Relaxed structures: Cmc21 Bi2SiO5(100) on Pm-3m SrTiO3(100)

1 cell of Bi2SiO5(100) on 2 of SrTiO3(100), with [010] along [011]; the film is strained by +3.9% and +0.9% in the plane and −1.3% along its normal. The learned potential PET-MAD placed the film on the substrate, for up to three pairs of terminations. DFT then relaxed up to 6 Å on each side of the interface, with the rest of the substrate held and the rest of the film rigid, and the same atoms of each slab alone.

The interface (12 Bi, 60 O, 6 Si, 10 Sr and 10 Ti atoms), relaxed in r2SCAN+rVV10:
98
Lattice="3.902 3.902 0 -3.902 3.902 0 0 0 56" pbc="T T F"
O 1.948 1.948 7.345
O 1.948 5.85 7.345
Sr -3.898 3.904 7.553
Sr 0.004 3.904 7.553
Ti -1.95 1.952 9.245
Ti 1.952 1.952 9.245
O -0.001 1.949 9.291
O -1.952 3.9 9.29
O 1.95 3.9 9.29
O -0.001 5.851 9.291
O 1.95 1.949 11.256
Sr -3.9 3.903 11.299
Sr 0.002 3.903 11.299
O 1.95 5.851 11.256
Ti -1.951 1.951 13.191
O 0 1.951 13.191
Ti 1.951 1.951 13.191
O -1.951 3.902 13.191
O 1.951 3.902 13.191
O 0 5.853 13.191
Sr 0 0 15.142
O -1.951 1.951 15.142
O 1.951 1.951 15.142
Sr 0 3.902 15.142
Ti -1.951 1.951 17.093
O 0 1.951 17.093
Ti 1.951 1.951 17.093
O -1.951 3.902 17.093
O 1.951 3.902 17.093
O 0 5.853 17.093
Sr 0 0 19.044
O -1.951 1.951 19.044
O 1.951 1.951 19.044
Sr 0 3.902 19.044
O -0.002 5.856 20.898
O -1.956 3.914 20.958
O 1.956 3.91 21.038
Ti -1.932 5.816 20.99
Ti 1.941 5.829 20.997
O 0.002 1.963 21.052
Sr -0.004 3.861 22.915
O 1.793 5.961 22.931
Sr 0.016 7.758 22.896
O -1.788 5.801 22.959
O -0.012 1.8 24.508
O 1.707 3.935 24.834
Ti -1.854 1.874 24.875
Ti -1.87 5.901 24.896
O -1.653 3.948 25.103
O -0.022 6.107 25.062
O -1.367 1.905 26.748
O 1.385 2.073 26.81
Bi -0.178 3.735 26.846
Bi 0.203 0.327 27.35
O -1.681 4.007 28.576
O -0.671 0.863 29.169
O 0.615 4.32 29.764
Si -1.041 4.614 29.948
O -1.376 6.239 29.963
Si 2.212 3.968 30.129
O -1.536 3.945 31.327
O 2.541 4.369 31.652
Bi 0.054 2.444 32.513
Bi 0.34 6.622 32.508
O 0.371 0.565 33.775
O -1.696 2.401 33.777
O 2.324 2.52 33.776
O 0.255 4.351 33.775
Bi 2.005 4.393 35.04
Bi -1.615 4.672 35.041
O 0.823 2.504 36.128
O 0.269 5.843 36.132
Si 0.166 1.996 37.508
O -1.451 2.421 37.51
O -3.549 4.222 37.511
Si 0.772 6.508 37.509
O 0.827 2.508 38.884
O 0.269 5.84 38.885
Bi 2.005 4.395 39.981
Bi -1.61 4.671 39.976
O 0.373 0.569 41.244
O -1.696 2.4 41.243
O 2.322 2.516 41.242
O 0.255 4.352 41.245
Bi 0.054 2.442 42.507
Bi 0.336 6.623 42.508
O -1.583 3.979 43.557
O 2.692 4.351 43.553
Si 2.153 3.914 45.007
Si -1.141 4.522 45.008
O 0.53 4.318 45.138
O -1.543 6.144 45.139
O -1.788 3.689 46.229
O 2.987 4.564 46.226
Bi -0.045 2.188 47.561
Bi 0.584 6.717 47.555
O -1.758 2.026 48.641
O -3.163 4.524 48.64

The strained slab of Cmc21 Bi2SiO5(100) alone (12 Bi, 30 O and 6 Si atoms), relaxed in r2SCAN+rVV10:
48
Lattice="3.902 3.902 0 -3.902 3.902 0 0 0 35.84" pbc="T T F"
O -1.77 2.045 6.804
O -3.192 4.525 6.805
Bi -0.06 2.201 7.872
Bi 0.553 6.716 7.872
O -1.819 3.696 9.214
O 2.96 4.572 9.211
O 0.502 4.315 10.304
O -1.56 6.154 10.303
Si 2.128 3.924 10.431
Si -1.169 4.53 10.431
O -1.608 3.993 11.888
O 2.666 4.364 11.887
Bi 0.035 2.449 12.923
Bi 0.322 6.626 12.918
O 0.352 0.57 14.184
O -1.715 2.406 14.187
O 2.305 2.525 14.186
O 0.237 4.356 14.185
Bi 1.986 4.398 15.45
Bi -1.634 4.677 15.451
O 0.804 2.509 16.538
O 0.25 5.848 16.542
Si 0.147 2 17.918
O -1.47 2.426 17.92
O -3.568 4.227 17.92
Si 0.753 6.513 17.919
O 0.808 2.513 19.294
O 0.251 5.845 19.295
Bi 1.986 4.4 20.39
Bi -1.629 4.675 20.386
O 0.354 0.574 21.654
O -1.714 2.405 21.652
O 2.303 2.521 21.652
O 0.236 4.357 21.654
Bi 0.035 2.447 22.917
Bi 0.317 6.628 22.918
O -1.601 3.984 23.967
O 2.674 4.356 23.963
Si 2.134 3.919 25.417
Si -1.16 4.527 25.418
O 0.512 4.323 25.547
O -1.562 6.149 25.549
O -1.807 3.694 26.639
O 2.968 4.569 26.636
Bi -0.063 2.193 27.971
Bi 0.566 6.721 27.965
O -1.777 2.031 29.05
O -3.182 4.529 29.05

The interface (12 Bi, 60 O, 6 Si, 10 Sr and 10 Ti atoms), relaxed in r2SCAN+rVV10:
98
Lattice="3.902 3.902 0 -3.902 3.902 0 0 0 56" pbc="T T F"
O 0.046 1.98 7.284
O -1.913 3.937 7.278
O 1.989 3.937 7.278
O 0.046 5.881 7.284
Ti 1.89 1.905 7.372
Ti 1.89 5.806 7.372
Sr -0.035 3.886 9.112
Sr 3.867 3.886 9.112
O -1.932 1.957 9.212
O -1.932 5.859 9.212
Ti 1.908 1.948 11.18
O 0.022 1.952 11.163
O -1.923 3.902 11.163
O 1.979 3.902 11.163
Ti 1.908 5.85 11.18
O 0.022 5.854 11.163
Sr 0 0 13.102
O -1.951 1.951 13.102
O 1.951 1.951 13.102
Sr 0 3.902 13.102
Ti -1.951 1.951 15.053
O 0 1.951 15.053
Ti 1.951 1.951 15.053
O -1.951 3.902 15.053
O 1.951 3.902 15.053
O 0 5.853 15.053
Sr 0 0 17.004
O -1.951 1.951 17.004
O 1.951 1.951 17.004
Sr 0 3.902 17.004
Ti -1.951 1.951 18.955
O 0 1.951 18.955
Ti 1.951 1.951 18.955
O -1.951 3.902 18.955
O 1.951 3.902 18.955
O 0 5.853 18.955
O 2 2.004 20.883
Sr 0.017 3.918 20.878
O 1.888 5.786 20.917
Sr -0.005 7.798 20.874
O -0.019 2 22.722
O -1.986 3.885 22.717
Ti -1.892 1.986 22.8
Ti -1.947 5.83 22.943
O 2 3.93 22.983
O 0.023 5.82 22.982
O 1.716 1.749 24.728
Sr 0.102 3.944 24.706
Sr 0.011 7.746 24.669
O -1.687 2.269 24.984
O 2.101 3.9 26.433
O -0.032 5.769 26.475
Bi 1.909 5.847 27.093
Bi 2.338 2.426 27.859
O 0.053 7.455 28.688
O 0.787 4.06 28.836
O -1.622 3.908 30.038
O 0.227 1.836 30.135
Si 0.008 3.509 30.125
Si -3.283 4.126 30.096
O 0.086 7.311 31.431
O 0.568 3.993 31.559
Bi 2.068 2.277 32.582
Bi 1.781 5.904 32.587
O 0.149 2.078 33.85
O -1.919 3.908 33.849
O 2.098 4.025 33.848
O 0.032 5.861 33.851
Bi 0.112 0.327 35.114
Bi -0.17 3.95 35.113
O -1.352 2.061 36.202
O -1.906 5.401 36.206
O 2.08 3.78 37.584
Si 1.894 5.455 37.581
O 0.276 5.88 37.584
Si -1.403 6.065 37.583
O -1.348 2.065 38.957
O -1.905 5.398 38.959
Bi 0.117 0.326 40.05
Bi -0.17 3.953 40.054
O 0.148 2.074 41.316
O -1.919 3.909 41.318
O 2.1 4.029 41.317
O 0.032 5.859 41.316
Bi 2.063 2.278 42.582
Bi 1.781 5.901 42.581
O 0.518 3.908 43.627
O 0.145 7.438 43.631
Si -0.022 3.471 45.081
Si -3.316 4.08 45.082
O 0.184 1.8 45.212
O -1.644 3.875 45.211
O 0.812 4.121 46.3
O -0.061 7.148 46.303
Bi 2.312 2.372 47.629
Bi 1.683 5.647 47.635
O 2.466 4.081 48.714
O -0.031 5.485 48.714
